Relaxed structures: I41md NbAs(001) on P-3m1 BaMg2Bi2(0001)

5 cells of NbAs(001) on 3 of BaMg2Bi2(0001), with [1-10] along [11-20]; the film is strained by +3.4% and −0.5% in the plane and −1.2% along its normal. The learned potential PET-MAD placed the film on the substrate, for up to three pairs of terminations. DFT then relaxed up to 6 Å on each side of the interface, with the rest of the substrate held and the rest of the film rigid, and the same atoms of each slab alone.

The strained slab of I41md NbAs(001) alone (20 As and 20 Nb atoms), relaxed in r2SCAN+rVV10:
40
Lattice="4.8605 0 0 -2.4302 12.6279 0 0 0 22.4" pbc="T T F"
Nb 0.925 0.576 6.527
Nb 3.355 3.101 6.527
Nb 0.925 5.627 6.527
Nb -1.505 8.152 6.527
Nb 0.925 10.678 6.527
As 3.355 0.576 6.942
As 0.925 3.101 6.942
As 3.355 5.627 6.942
As 0.925 8.152 6.942
As -1.505 10.678 6.942
Nb 2.14 1.839 9.005
Nb -0.291 4.364 9.005
Nb 2.14 6.89 9.005
Nb -0.291 9.415 9.005
Nb 2.14 11.941 9.005
As -0.291 1.839 9.989
As 2.14 4.364 9.989
As -0.291 6.89 9.989
As 2.14 9.415 9.989
As -0.291 11.941 9.989
Nb 3.354 0.577 11.948
Nb 0.924 3.102 11.948
Nb 3.354 5.628 11.948
Nb 0.924 8.153 11.948
Nb -1.506 10.679 11.948
As 0.924 0.576 12.903
As 3.355 3.101 12.903
As 0.924 5.627 12.903
As -1.506 8.152 12.903
As 0.924 10.678 12.903
Nb -0.292 1.836 14.89
Nb 2.138 4.362 14.89
Nb -0.292 6.887 14.89
Nb 2.138 9.413 14.89
Nb -0.292 11.939 14.89
As 2.136 1.836 15.805
As -0.294 4.361 15.805
As 2.136 6.887 15.805
As -0.294 9.412 15.805
As 2.136 11.938 15.805
